Relaxed structures: amorphous SiO2/HfO2 with an oxide layer of 50% Ba and 50% Sm

Each slab has the added oxide between SiO2 below and HfO2 above. Learned potentials melted, quenched and relaxed it. DFT then relaxed only its middle, for up to 12 steps.

A slab (Ba4Hf24O106Si24Sm4), relaxed in r2SCAN:
162
Lattice="10.5 0 0 0 10.5 0 0 0 30" pbc="T T F"
O 1.267 0.123 5.436
O 0.49 7.967 5.541
O 6.557 0.323 5.631
O 2.345 2.781 5.608
O 3.813 0.568 5.748
O 9.202 10.196 5.677
O 9.549 5.747 5.929
O 5.148 8.707 6.037
Si 0.176 9.542 6.009
Si 2.338 1.19 6.066
O 1.743 5.409 6.094
O 7.135 4.186 6.255
O 4.388 4.452 6.322
Si 0.481 6.482 6.327
Si 5.132 10.328 6.294
O 7.004 6.656 6.35
Si 2.765 4.144 6.464
Si 8.097 5.47 6.63
Si 7.849 10.387 6.562
Si 6.256 7.944 6.969
Si 5.749 4.013 7.145
O 7.51 8.94 7.233
O 1.971 1.234 7.649
O 2.862 8.449 7.601
O 0.181 9.492 7.623
O 5.652 2.505 7.699
O 7.8 0.941 7.823
O 5.297 0.058 7.919
O 0.517 6.892 7.901
O 2.685 3.723 8.034
O 8.501 5.274 8.205
O 5.387 7.601 8.299
Si 6.307 1.23 8.471
O 5.978 4.854 8.536
Si 3.946 8.217 8.645
Si 0.326 8.301 8.691
Si 2.272 2.344 8.779
Si 7.36 5.108 9.372
O 9.375 8.186 9.505
O 3.653 2.197 9.7
O 1.286 8.85 9.825
O 1.078 2.356 9.886
O 6.579 1.346 10.026
O 7.413 6.448 10.243
O 3.801 8.392 10.22
O 7.555 3.786 10.317
Ba 9.423 0.396 10.363
Si 8.331 7.725 10.708
Si 2.311 8.286 10.995
Si 6.83 2.569 11.114
Si 3.842 3.012 11.126
O 3.452 4.589 11.09
O 1.905 6.702 11.054
O 7.417 8.993 11.073
Si 1.185 2.575 11.596
O 5.365 2.905 11.664
O 0.984 4.198 11.794
Si 2.189 5.324 11.872
O 9.211 7.291 12.003
O 7.862 1.87 12.119
O 2.739 2.297 12.072
O 2.094 9.319 12.141
O 0.211 1.505 12.208
Sm 5.856 9.063 12.839
O 4.187 7.675 12.88
O 2.433 5.725 13.406
Si 8.825 7.114 13.611
Si 7.878 1.456 13.773
Sm 0.692 9.691 13.808
O 6.563 0.512 13.938
O 8.659 5.518 13.872
O 7.452 7.96 13.897
Si 3.356 6.964 14.088
O 9.023 0.359 14.196
O 7.901 2.935 14.432
O 9.923 7.869 14.508
O 2.322 8.029 14.793
Si 8.288 4.428 15.078
O 1.812 0.256 15.186
O 4.3 6.303 15.176
O 5.689 9.085 15.502
Hf 7.643 9.558 15.582
O 9.601 4.201 15.993
O 7.092 5.05 15.957
Sm 3.518 9.667 16.144
Ba 0.922 2.272 16.342
Ba 0.704 6.286 16.366
Sm 5.837 6.896 16.586
O 7.99 0.545 16.824
O 7.933 8.148 16.941
O 2.238 4.293 17.114
O 3.168 0.828 17.555
O 3.776 7.971 17.627
Ba 8.032 4.181 18.324
O 9.442 6.375 18.689
Hf 7.835 0.633 18.773
O 6.459 2.122 18.816
O 6.619 6.43 18.811
O 6.631 9.444 18.941
O 1.292 2.537 18.999
Hf 2.532 4.299 18.992
O 1.479 6.149 18.974
Hf 8.182 7.854 19.114
O 1.854 9.454 19.207
O 9.317 9.672 19.209
Hf 2.878 7.593 19.323
Hf 2.67 0.992 19.367
O 9.202 1.91 19.441
O 3.985 5.674 19.456
O 3.779 2.828 19.705
O 4.282 0.481 20.469
Hf 5.531 2.348 20.503
Hf 0.035 6.049 20.481
Hf 5.602 6.129 20.508
Hf 0.056 2.717 20.611
O 9.447 4.376 20.587
O 4.35 7.918 20.617
Hf 0.311 9.36 20.559
Hf 5.611 9.497 20.632
O 9.489 7.76 20.804
O 6.331 4.238 20.898
O 6.841 0.707 21.046
O 1.165 0.775 21.007
O 1.494 4.315 20.968
O 6.875 7.767 21.027
O 1.518 7.711 21.058
O 0.311 2.505 22.69
O 5.557 2.51 22.695
O 0.302 6.009 22.694
O 5.554 6.005 22.681
O 0.304 9.499 22.696
O 5.557 9.5 22.689
O 2.835 2.503 22.889
O 8.083 2.507 22.884
O 2.828 6.004 22.882
O 8.081 6.007 22.893
O 2.832 9.502 22.884
O 8.082 9.508 22.897
Hf 1.719 0.753 23.175
Hf 6.97 0.757 23.179
Hf 1.718 4.254 23.173
Hf 6.967 4.257 23.174
Hf 1.714 7.754 23.178
Hf 6.969 7.756 23.174
Hf 4.303 2.504 24.278
Hf 9.554 2.506 24.273
Hf 4.305 6.003 24.265
Hf 9.552 6.006 24.281
Hf 4.303 9.501 24.271
Hf 9.555 9.505 24.283
O 0.348 0.756 24.646
O 5.596 0.753 24.647
O 0.347 4.257 24.646
O 5.597 4.261 24.646
O 5.596 7.75 24.642
O 3.157 0.752 24.702
O 8.408 0.762 24.707
O 3.156 4.255 24.699
O 8.405 4.254 24.703
O 0.346 7.756 24.656
O 3.156 7.754 24.698
O 8.405 7.757 24.708

A slab (Ba4Hf24O106Si24Sm4), relaxed in r2SCAN:
162
Lattice="10.5 0 0 0 10.5 0 0 0 30" pbc="T T F"
O 7.506 3.908 5.399
O 5.923 6.235 5.589
O 10.264 2.8 5.677
Si 8.931 3.667 6.185
O 4.933 3.802 6.232
Si 6.281 4.722 6.16
O 3.517 6.931 6.218
O 5.306 8.948 6.231
O 1.143 0.468 6.307
O 2.437 2.69 6.313
O 4.754 1.205 6.525
O 9.44 5.187 6.495
Si 5.055 7.336 6.455
Si 0.943 2.064 6.592
O 1.452 8.335 6.713
Si 3.985 2.627 6.862
O 1.377 5.684 7.038
Si 2.263 7.018 7.221
Si 4.836 10.209 7.189
Si 1.723 9.815 7.292
O 8.547 2.899 7.568
O 6.855 5.044 7.65
O 3.308 9.922 7.617
Si 10.419 5.594 7.716
O 5.298 7.05 8.042
O 0.447 2.175 8.162
O 3.798 2.827 8.466
O 10.167 6.987 8.493
O 5.816 10.239 8.495
Si 6.586 6.3 8.634
Si 9.658 3 8.747
O 7.691 7.498 8.699
O 1.031 9.946 8.713
O 2.628 7.058 8.802
O 10.247 4.505 8.899
Si 9.057 7.513 9.542
O 8.9 2.382 10.002
Si 4.375 2.489 9.979
O 4.097 8.85 9.999
Si 5.135 10.071 9.991
O 6.033 2.637 10.055
O 9.452 8.977 10.059
O 4.151 0.858 10.233
O 6.373 5.887 10.184
Si 2.888 7.823 10.217
Si 0.462 9.592 10.172
O 1.416 8.363 10.643
Si 7.474 2.639 10.832
O 8.898 6.432 10.751
O 0.508 0.387 11.09
O 3.435 3.086 11.114
O 6.182 9.967 11.205
Si 7.534 5.695 11.322
O 7.739 4.113 11.404
O 3.324 6.973 11.543
Ba 1.204 4.93 11.928
O 7.678 1.61 12.023
Sm 2.491 1.11 12.181
Hf 9.587 1.169 12.67
O 0.611 2.433 12.737
O 7.254 6.202 12.797
O 2.813 9.308 12.818
Si 6.044 9.749 12.849
Si 3.659 7.951 12.905
O 5.233 8.353 12.971
O 10.049 9.81 13.297
O 5.274 0.545 13.511
O 7.484 9.549 13.541
O 9.495 4.926 13.613
Si 8.37 5.998 14.047
O 3.292 7.032 14.165
O 9.069 7.481 14.166
Si 8.914 9.086 14.194
O 2.862 1.208 14.305
O 1.966 4.769 14.253
O 8.985 1.716 14.435
Ba 6.828 3.097 14.799
Si 4.295 0.795 14.89
Sm 0.198 3.426 15.043
Si 2.773 5.816 15.196
O 7.562 5.586 15.35
Ba 1.73 9.264 15.418
O 9.174 9.499 15.73
O 4.318 9.974 15.807
O 0.567 1.28 15.907
O 4.816 1.948 15.917
O 4.073 5.086 15.888
O 1.793 6.648 16.196
Hf 9.11 0.965 16.536
O 7.128 0.689 16.563
O 8.777 3.013 16.806
O 1.105 3.915 17.006
Ba 7.742 7.583 17.143
Hf 5.407 0.457 17.497
Hf 4.661 4.593 17.745
Sm 1.654 1.892 17.759
O 9.323 5.627 18.188
Sm 1.051 5.728 18.161
O 5.869 9.147 18.152
O 3.246 0.297 18.334
O 10.071 0.55 18.284
O 6.396 5.658 18.272
Hf 8.152 4.076 18.448
O 6.175 3.23 18.494
O 3.484 5.946 18.473
O 3.365 3.282 18.561
O 6.242 0.828 19.342
O 2.184 8.069 19.521
O 8.623 2.513 19.714
O 7.594 7.784 19.847
O 1.174 2.259 19.987
Hf 2.8 9.86 20.003
Hf 6.381 9.397 20.09
Hf 9.861 1.003 20.234
Hf 6.462 6.253 20.24
Hf 3.283 6.627 20.338
O 4.98 7.692 20.39
Hf 6.441 2.466 20.454
Hf 2.826 3.264 20.481
O 1.77 5.068 20.495
O 7.631 4.635 20.584
O 4.642 5.077 20.773
O 1.041 10.297 20.789
O 8.208 10.371 20.789
O 4.592 2.489 20.881
O 4.574 10.114 20.862
O 2.906 1.144 22.423
O 6.407 1.148 22.423
O 9.907 1.143 22.424
O 2.905 6.391 22.407
O 6.403 6.396 22.406
O 9.909 6.392 22.41
O 2.906 3.862 22.608
O 6.408 3.867 22.61
O 9.91 3.862 22.605
O 2.905 9.117 22.614
O 6.408 9.12 22.617
O 9.906 9.116 22.614
Hf 1.159 4.979 22.889
Hf 4.656 4.978 22.888
Hf 8.16 4.978 22.886
Hf 1.156 10.231 22.906
Hf 4.656 10.231 22.905
Hf 8.158 10.232 22.907
Hf 2.907 2.394 24.005
Hf 6.408 2.396 24.005
Hf 9.909 2.396 24.004
Hf 2.905 7.637 23.996
Hf 6.406 7.638 23.996
Hf 9.906 7.64 23.997
O 1.16 1.097 24.382
O 4.658 1.096 24.38
O 8.158 1.099 24.382
O 1.157 3.541 24.423
O 4.656 3.539 24.421
O 8.16 3.541 24.42
O 1.16 6.342 24.366
O 4.655 6.341 24.364
O 8.155 6.344 24.36
O 1.154 8.784 24.427
O 4.655 8.782 24.425
O 8.157 8.784 24.429

A slab (Ba4Hf24O106Si24Sm4), relaxed in r2SCAN:
162
Lattice="10.5 0 0 0 10.5 0 0 0 30" pbc="T T F"
O 0.204 5.249 5.431
O 2.096 7.242 5.564
O 9.776 2.42 5.686
O 7.091 1.838 5.831
O 10 7.893 5.786
O 7.37 8.236 5.769
O 4.869 7.239 5.9
O 8.949 10.359 5.895
Si 0.604 6.722 6.051
Si 8.625 1.405 6.317
Si 10.411 3.842 6.268
O 4.255 3.054 6.436
Si 3.409 7.758 6.409
Si 8.78 8.806 6.368
O 3.461 9.398 6.433
Si 6.324 7.329 6.622
Si 5.748 2.313 6.719
O 7.015 5.874 6.811
O 1.421 3.504 6.851
O 5.224 0.851 7.24
O 9.135 4.276 7.18
O 2.651 1.291 7.427
Si 2.862 2.906 7.357
Si 3.783 0.12 7.464
O 6.499 3.457 7.591
Si 7.624 4.631 7.635
O 0.657 6.54 7.669
O 3.221 7.095 7.887
O 8.755 1.414 7.96
O 8.639 8.682 8.016
O 6.136 8.044 8.085
Si 1.826 6.92 8.71
O 3.176 3.6 8.816
O 3.758 9.966 8.925
Si 7.291 8.768 8.975
O 7.843 4.937 9.198
O 7.026 10.352 9.223
Si 7.99 1.175 9.385
O 1.7 8.299 9.547
O 1.869 5.685 9.708
O 7.237 2.498 10.029
Si 2.972 4.591 10.043
Si 2.934 9.253 10.156
O 1.126 2.256 10.317
O 7.567 7.885 10.319
O 9.206 0.918 10.473
Si 7.852 3.984 10.505
O 4.462 5.117 10.524
O 1.924 10.353 10.894
Si 10.165 2.121 11.063
O 9.323 3.492 11.103
O 3.94 8.656 11.184
Si 1.858 1.335 11.506
O 7.205 5.067 11.529
O 2.595 4.121 11.581
Si 7.702 6.724 11.581
O 9.261 6.612 11.934
Si 4.058 4.748 12.081
Ba 10.224 8.973 12.198
O 3.198 1.566 12.326
O 0.411 1.444 12.406
O 6.737 7.302 12.708
O 4.884 3.573 12.813
O 3.988 6.042 13.013
O 1.566 7.498 13.014
Ba 5.291 9.445 13.075
Si 3.995 2.374 13.579
Si 2.83 6.952 13.839
Sm 10.32 6.058 14.091
O 4.987 1.334 14.239
O 2.857 3.05 14.488
Sm 6.332 5.869 14.478
O 9.307 7.941 14.455
O 3.822 7.953 14.623
O 2.09 5.854 14.797
O 8.206 4.701 14.876
Ba 0.968 1.506 15.701
O 0.134 4.089 15.722
O 4.873 4.628 15.654
O 8.793 1.618 15.82
O 6.606 7.51 15.88
Hf 3.012 4.523 16.071
Si 9.178 4.599 16.223
Ba 6.219 2.326 16.378
Hf 8.539 8.063 16.352
O 9.884 9.759 16.432
O 9.41 6.209 16.527
Si 8.775 0.376 16.801
O 7.341 10.032 16.765
Sm 4.36 8.1 16.902
O 2.82 9.742 17.013
O 2.829 2.919 17.274
O 8.41 3.853 17.449
O 3.119 6.171 17.373
O 8.816 0.736 18.418
O 8.453 8.271 18.423
O 0.869 1.092 18.618
O 5.909 4.469 18.717
O 0.853 7.969 18.664
O 5.812 8.346 18.678
Hf 1.95 9.755 18.75
O 6.097 1.089 18.771
O 1.388 4.501 18.995
Hf 7.247 9.836 18.981
Hf 2.258 2.509 19.129
Hf 2.133 6.494 19.108
Hf 7.749 3.988 19.294
O 3.286 8.311 19.347
O 3.287 0.675 19.565
O 8.901 5.485 19.855
O 9.133 2.84 20.21
Sm 9.707 7.906 20.236
Hf 9.969 0.914 20.259
O 3.816 3.02 20.286
Hf 5.024 1.266 20.373
Hf 4.991 4.634 20.441
O 3.69 6.131 20.359
Hf 4.976 7.897 20.404
Hf 0.012 4.434 20.479
O 8.581 9.96 20.566
O 0.822 9.892 20.713
O 5.875 9.818 20.811
O 1.051 2.664 20.877
O 6.36 2.959 20.87
O 0.902 6.281 20.867
O 6.219 6.332 20.905
O 5.026 1.066 22.533
O 10.277 1.067 22.532
O 5.026 4.567 22.535
O 10.276 4.566 22.53
O 5.026 8.065 22.531
O 10.275 8.072 22.531
O 2.305 1.071 22.727
O 7.555 1.064 22.732
O 2.304 4.569 22.729
O 7.553 4.563 22.729
O 2.304 8.072 22.724
O 7.554 8.067 22.73
Hf 1.19 2.82 23.015
Hf 6.439 2.813 23.018
Hf 1.19 6.321 23.012
Hf 6.44 6.315 23.017
Hf 1.187 9.821 23.013
Hf 6.439 9.816 23.018
Hf 3.773 1.067 24.118
Hf 9.027 1.065 24.12
Hf 3.776 4.568 24.12
Hf 9.027 4.565 24.116
Hf 3.774 8.069 24.115
Hf 9.026 8.068 24.118
O 2.628 2.82 24.544
O 5.071 2.816 24.492
O 7.88 2.816 24.545
O 10.322 2.819 24.488
O 2.63 6.321 24.539
O 5.072 6.32 24.491
O 7.882 6.315 24.54
O 10.322 6.32 24.485
O 2.623 9.82 24.543
O 5.064 9.816 24.486
O 10.318 9.821 24.488
O 7.875 9.817 24.551

A slab (Ba4Hf24O106Si24Sm4), relaxed in r2SCAN:
162
Lattice="10.5 0 0 0 10.5 0 0 0 29" pbc="T T F"
O 7.592 0.254 5.03
O 5.003 0.852 5.02
O 8.409 8.034 5.035
O 2.281 0.068 5.306
O 10.147 10.115 5.256
O 7.334 5.437 5.407
O 4.732 4.597 5.47
O 6.743 2.852 5.575
Si 8.635 9.6 5.557
Si 6.46 1.243 5.69
O 2.041 4.934 5.743
Si 3.574 0.929 5.818
O 3.147 2.494 5.773
O 9.927 5.965 5.84
Si 8.407 6.592 5.865
Si 6.264 4.363 6.025
Si 3.355 4.049 6.158
Si 0.918 10.482 6.204
Si 0.693 5.272 6.611
O 0.814 1.424 6.927
O 8.428 9.501 7.166
O 3.861 0.274 7.294
O 6.341 0.931 7.282
O 0.218 3.897 7.276
O 7.872 6.981 7.357
O 0.94 9.397 7.408
O 5.873 8.886 7.473
O 6.105 4.55 7.657
O 3.555 4.084 7.784
O 1.153 6.205 7.839
Si 7.405 8.448 7.862
Si 5.293 10.36 7.935
Si 0.314 2.493 8.017
O 9.287 2.164 8.41
Si 4.897 4.13 8.697
Si 0.714 9.4 9.019
O 1.343 2.666 9.225
O 5.373 2.738 9.415
Si 1.19 6.538 9.43
O 0.336 7.929 9.51
O 7.456 8.524 9.47
O 4.788 10.426 9.487
O 9.97 10.372 9.464
O 2.163 9.743 9.65
O 4.822 5.294 9.738
Si 9.221 1.272 9.826
O 2.698 6.818 10.049
Ba 8.456 4.964 10.108
O 7.677 1.443 10.281
O 0.467 5.478 10.356
Si 3.384 10.468 10.404
O 5.233 7.597 10.598
Si 6.299 2.315 10.742
Si 4.147 6.388 10.709
Si 1.358 2.374 10.831
O 2.654 1.347 10.919
Si 6.725 8.157 10.898
O 10.228 1.887 10.996
O 6.643 3.642 11.52
O 7.663 7.032 11.551
O 5.459 1.32 11.698
O 3.895 9.787 11.781
O 6.573 9.43 11.876
O 1.614 3.44 11.957
O 3.969 5.739 12.151
Si 5.32 10.333 12.422
Sm 1.439 5.9 12.564
O 8.578 4.998 12.681
O 10.118 7.289 12.772
Si 8.694 6.618 12.941
Sm 6.107 5.236 13.507
Ba 3.562 2.462 13.622
Ba 9.635 2.766 13.887
O 5.257 0.027 13.976
O 2.322 7.418 13.972
O 0.49 4.761 14.123
O 7.691 6.96 14.153
O 4.953 6.866 14.597
O 5.377 3.707 14.84
Si 3.402 6.729 15.013
O 0.547 0.446 15.188
O 2.895 5.202 15.291
Ba 6.454 8.767 15.449
Sm 1.242 8.739 15.565
O 2.184 2.546 15.749
Hf 0.884 5.03 16.005
O 0.014 6.892 16.143
Si 1.538 1.174 16.288
O 9.973 3.594 16.263
O 3.157 7.601 16.428
O 2.669 10.46 16.577
Sm 4.492 3.682 17.054
O 5.683 1.515 17.484
O 5.536 5.659 17.588
O 0.615 1.34 17.669
O 8.161 8.89 17.825
O 0.29 8.953 17.799
O 2.88 5.287 17.948
O 8.232 5.401 17.934
O 5.154 8.845 17.861
O 8.415 1.791 18.005
O 0.218 5.31 18.025
Hf 4.26 0.28 18.096
Hf 9.531 7.08 18.134
O 3.201 2.013 18.168
Hf 9.363 3.667 18.173
Hf 4.188 6.963 18.171
Hf 9.459 0.052 18.377
O 5.703 3.582 19.154
Hf 6.758 1.882 19.307
Hf 6.748 5.353 19.349
Hf 6.707 8.832 19.438
Hf 1.708 1.866 19.466
O 0.362 3.389 19.48
Hf 1.619 5.224 19.489
Hf 1.397 8.865 19.573
O 5.621 0.157 19.665
O 0.327 7.131 19.669
O 5.608 7.088 19.702
O 2.876 10.401 19.71
O 2.857 7.233 19.761
O 8.148 7.178 19.825
O 8.126 0.01 19.898
O 0.294 0.079 19.862
O 8.1 3.622 19.894
O 2.771 3.617 20.036
O 1.72 1.845 21.555
O 6.969 1.848 21.566
O 1.717 5.349 21.559
O 6.965 5.351 21.572
O 1.716 8.84 21.555
O 6.963 8.844 21.568
O 4.249 1.844 21.756
O 9.496 1.846 21.76
O 4.248 5.345 21.753
O 9.494 5.346 21.76
O 4.245 8.842 21.761
O 9.492 8.842 21.764
Hf 3.135 0.093 22.038
Hf 8.384 0.094 22.05
Hf 3.134 3.594 22.038
Hf 3.131 7.092 22.041
Hf 8.382 3.595 22.053
Hf 8.378 7.094 22.054
Hf 0.474 1.842 23.143
Hf 5.719 1.843 23.15
Hf 0.468 5.343 23.146
Hf 0.472 8.84 23.145
Hf 5.713 5.343 23.153
Hf 5.717 8.842 23.153
O 1.767 0.091 23.509
O 7.014 0.096 23.521
O 1.767 3.59 23.512
O 7.013 3.591 23.527
O 1.767 7.096 23.519
O 7.013 7.098 23.533
O 4.572 0.095 23.572
O 9.827 0.094 23.573
O 4.57 3.596 23.57
O 9.826 3.596 23.574
O 4.57 7.09 23.572
O 9.825 7.091 23.577

A slab (Ba4Hf24O106Si24Sm4), relaxed in r2SCAN:
162
Lattice="10.5 0 0 0 10.5 0 0 0 30" pbc="T T F"
O 1.678 7.81 5.361
O 2.26 10.498 5.593
O 1.025 2.388 5.803
O 9.948 6.637 5.826
O 1.518 5.007 5.858
O 4.038 8.484 6.013
O 7.526 5.428 6.131
Si 1.042 6.544 6.142
Si 2.509 8.99 6.119
Si 2.102 1.363 6.468
O 3.497 2.172 6.458
O 5.747 3.474 6.533
O 5.216 6.1 6.493
O 5.687 0.768 6.618
Si 0.705 3.779 6.578
O 9.637 4.157 6.551
Si 9.001 5.64 6.68
Si 6.244 4.941 6.979
Si 4.938 7.596 7.021
Si 4.978 2.168 7.073
O 6.199 8.6 7.293
O 1.365 6.654 7.741
O 2.074 9.091 7.671
Si 6.011 10.142 7.76
O 1.629 1.094 8.017
O 0.963 3.523 8.18
O 8.922 6.267 8.172
O 7.383 0.137 8.427
O 4.189 7.248 8.389
O 9.574 1.588 8.476
O 6.573 4.87 8.586
O 4.911 2.234 8.716
Si 1.471 7.997 8.666
Si 0.591 2.062 8.82
O 4.709 10.22 8.785
O 10.448 8.305 9.093
Si 8.236 1.189 9.295
Si 9.196 7.28 9.427
O 7.405 2.536 9.48
Si 4.644 1.015 9.809
O 7.696 7.871 9.824
Si 7.003 4.011 9.895
Si 3.911 7.358 9.949
O 2.384 7.907 10.026
O 0.744 2.083 10.421
O 3.339 1.189 10.629
O 8.293 4.6 10.637
O 5.067 8.313 10.575
O 8.731 0.533 10.683
O 4.021 5.99 10.805
O 9.705 6.675 10.839
O 5.92 0.728 10.858
O 5.803 4.067 10.994
Si 6.589 7.943 11.001
O 0.239 4.447 11.586
Si 9.359 5.304 11.627
Si 0.527 2.888 11.8
Si 5.187 5.351 11.758
O 6.394 6.529 11.855
O 6.99 9.04 12.111
Si 6.249 0.049 12.301
Si 8.986 0.781 12.252
O 9.712 2.214 12.536
Ba 2.489 10.463 12.466
O 9.965 10.089 12.733
O 1.767 2.719 12.779
O 7.534 0.845 12.994
O 8.877 5.477 13.141
O 4.647 5.003 13.218
O 5.016 10.431 13.269
O 1.178 8.238 13.581
Si 10.474 9.165 14.014
Sm 3.308 3.314 14.133
Sm 7.479 7.119 14.21
Ba 3.431 7.334 14.729
O 3.112 1.274 14.777
O 9.144 8.572 14.774
O 0.475 10.276 15.125
O 5.827 8.005 15.208
Ba 9.737 4.4 15.342
O 2.071 4.179 15.762
Ba 5.465 10.36 15.917
O 7.924 5.917 16.036
O 3.072 9.276 16.213
Hf 2.172 0.423 16.276
Sm 9.401 9.771 16.804
Si 2.131 5.157 17.048
O 0.742 6.014 16.992
O 3.489 6.035 17.036
O 7.717 0.693 17.213
O 0.429 0.885 17.395
O 3.519 1.401 17.47
Sm 7.38 6.546 18.064
O 9.401 7.769 18.381
O 5.459 7.985 18.526
O 2.05 4.545 18.586
O 9.114 5.087 18.839
O 5.602 5.258 18.852
Hf 0.241 6.383 18.982
Hf 4.088 6.633 18.953
O 5.635 0.232 19.124
O 2.121 7.237 19.111
O 2.145 10.082 19.061
O 9.189 10.181 19.084
Hf 7.571 1.019 19.168
Hf 0.432 0.851 19.372
Hf 3.705 1.036 19.361
O 9.44 2.153 19.747
O 7.084 2.887 19.748
O 1.851 2.052 20.04
O 4.18 2.794 20.203
O 7.359 7.843 20.332
Hf 8.966 3.948 20.439
Hf 5.679 9.038 20.39
Hf 2.307 3.901 20.477
Hf 5.675 4.118 20.465
Hf 2.131 8.73 20.548
Hf 9.082 8.783 20.53
O 4.024 7.844 20.648
O 0.242 7.631 20.677
O 0.413 4.834 20.806
O 3.847 5.219 20.889
O 0.409 10.17 21.031
O 3.865 10.289 21.017
O 7.434 10.36 20.956
O 7.403 5.075 21.066
O 2.145 3.87 22.633
O 5.648 3.871 22.634
O 9.148 3.872 22.636
O 2.147 9.121 22.622
O 5.644 9.123 22.622
O 9.147 9.126 22.62
O 2.146 1.147 22.816
O 5.646 1.147 22.82
O 9.146 1.151 22.818
O 2.147 6.394 22.827
O 5.648 6.395 22.826
O 9.147 6.397 22.816
Hf 0.396 0.032 23.104
Hf 3.895 0.031 23.102
Hf 7.397 0.034 23.103
Hf 0.396 5.28 23.117
Hf 3.897 5.281 23.118
Hf 7.397 5.28 23.118
Hf 2.147 2.613 24.212
Hf 5.647 2.613 24.214
Hf 9.147 2.613 24.216
Hf 2.147 7.869 24.209
Hf 5.648 7.87 24.208
Hf 9.147 7.868 24.203
O 0.396 1.464 24.635
O 3.895 1.464 24.632
O 7.396 1.464 24.636
O 0.398 3.906 24.589
O 3.895 3.906 24.587
O 7.396 3.906 24.59
O 0.392 6.719 24.638
O 3.897 6.719 24.641
O 7.4 6.72 24.638
O 0.396 9.159 24.575
O 3.895 9.16 24.576
O 7.393 9.159 24.572

A slab (Ba4Hf24O106Si24Sm4), relaxed in r2SCAN:
162
Lattice="10.5 0 0 0 10.5 0 0 0 30" pbc="T T F"
O 0.426 2.668 5.394
O 3.056 2.138 5.516
O 5.72 2.302 5.458
O 8.345 2.953 5.546
O 6.562 4.777 6.024
Si 6.883 3.196 6.154
Si 4.426 1.811 6.307
Si 1.737 2.535 6.349
Si 9.728 3.36 6.254
O 4.343 6.039 6.348
O 10.031 4.957 6.379
O 3.531 8.483 6.427
O 1.696 6.511 6.527
O 4.562 0.267 6.683
Si 3.181 6.99 6.929
O 1.871 3.975 7.118
Si 5.746 5.693 7.073
Si 0.891 5.282 7.219
O 1.403 1.349 7.425
Si 4.098 9.515 7.55
O 6.633 6.939 7.561
O 4.299 2.592 7.73
O 6.863 2.815 7.748
O 9.836 2.84 7.808
O 9.449 0.381 8.283
Si 0.095 1.511 8.381
O 5.412 4.876 8.434
O 5.341 8.984 8.439
Si 5.512 3.273 8.549
O 3.284 7.019 8.563
O 7.892 8.933 8.611
O 2.936 9.624 8.701
O 0.522 5.616 8.758
Si 6.588 8.017 8.765
Si 8.386 10.294 9.373
O 7.215 0.894 9.57
Si 2.695 8.234 9.572
O 1.091 7.926 9.842
O 0.432 1.955 9.855
O 5.509 2.891 10.085
Si 0.393 6.461 10.11
O 6.705 7.315 10.255
O 9.309 6.552 10.417
Si 6.252 1.523 10.726
O 8.958 10.01 10.881
O 3.419 7.997 10.987
O 5.195 0.45 11.221
Ba 4.652 5.551 11.235
Si 1.046 1.53 11.252
O 1.228 5.721 11.297
Si 7.972 6.834 11.301
O 1.564 0.049 11.354
O 2.236 2.605 11.558
O 7.011 2.172 11.997
O 7.327 5.529 11.985
O 10.246 1.842 12.344
O 8.426 7.985 12.36
Si 8.796 9.585 12.477
Sm 2.147 8.886 12.694
Sm 8.409 3.677 12.996
Si 1.131 5.496 12.96
Si 2.633 2.795 13.127
O 10.3 9.909 13.246
O 10.225 4.865 13.338
Sm 5.578 0.701 13.382
O 2.332 4.405 13.368
O 7.692 10.274 13.39
O 4.163 2.575 13.514
O 1.513 6.905 13.632
Si 0.14 1.022 13.741
O 1.671 1.679 13.914
O 3.653 9.837 13.966
O 7.705 3.158 14.99
O 9.947 1.245 15.13
Si 3.789 10.064 15.618
O 5.218 0.379 15.658
O 2.618 0.442 16.245
Ba 4.377 2.917 16.213
O 3.817 8.508 16.186
O 8.492 5.402 16.253
Ba 7.815 0.178 16.4
Si 7.997 3.845 16.45
O 5.69 6.465 16.497
Ba 0.661 6.322 16.714
Sm 0.845 1.635 17.011
Si 4.944 7.77 17.09
O 9.07 8.186 17.057
O 2.238 3.431 17.236
O 6.562 3.711 17.226
O 6.278 8.738 17.247
O 9.157 3.098 17.34
Hf 7.582 6.876 17.355
O 0.231 0.04 18.658
O 4.564 7.61 18.654
O 0.615 7.646 18.813
O 7.726 5.406 18.909
O 4.139 5.054 18.962
O 4.431 10.309 18.986
O 7.704 10.394 18.997
O 0.643 2.533 19.065
O 0.66 5.016 19.061
Hf 9.596 8.846 19.141
Hf 5.955 3.982 19.196
O 7.703 7.859 19.173
O 4.56 2.55 19.287
Hf 2.455 3.743 19.296
Hf 5.971 9.138 19.397
Hf 9.453 3.646 19.466
O 7.469 2.725 19.676
Hf 4.034 0.915 20.53
Hf 0.743 0.952 20.47
Hf 0.824 6.487 20.529
Hf 4.157 6.462 20.504
O 2.437 2.182 20.567
O 2.53 7.449 20.647
Hf 7.888 1.014 20.658
Hf 7.729 6.496 20.739
O 9.567 2.133 20.839
O 9.529 7.465 20.76
O 5.887 7.588 20.804
O 9.491 10.131 20.934
O 6 0.06 21.008
O 9.322 4.95 20.997
O 2.467 4.962 20.972
O 6.028 5.006 20.956
O 2.398 10.282 20.988
O 0.713 3.254 22.626
O 4.215 3.254 22.623
O 7.723 3.252 22.626
O 0.713 8.505 22.615
O 4.214 8.506 22.616
O 7.718 8.501 22.618
O 0.713 0.532 22.81
O 4.217 0.532 22.812
O 7.716 0.529 22.807
O 0.711 5.779 22.818
O 4.213 5.778 22.819
O 7.716 5.778 22.818
Hf 2.461 4.665 23.109
Hf 5.964 4.666 23.11
Hf 9.463 4.661 23.113
Hf 2.463 9.918 23.096
Hf 5.965 9.915 23.099
Hf 9.464 9.912 23.096
Hf 0.713 1.997 24.205
Hf 4.216 2.001 24.205
Hf 7.717 1.994 24.205
Hf 0.712 7.253 24.202
Hf 4.211 7.254 24.202
Hf 7.714 7.251 24.204
O 9.462 0.845 24.626
O 2.464 0.85 24.624
O 5.968 0.85 24.628
O 2.466 3.292 24.58
O 5.963 3.292 24.579
O 9.465 3.289 24.588
O 2.461 6.104 24.632
O 5.963 6.106 24.632
O 9.461 6.102 24.635
O 2.46 8.545 24.568
O 5.96 8.546 24.574
O 9.464 8.544 24.574
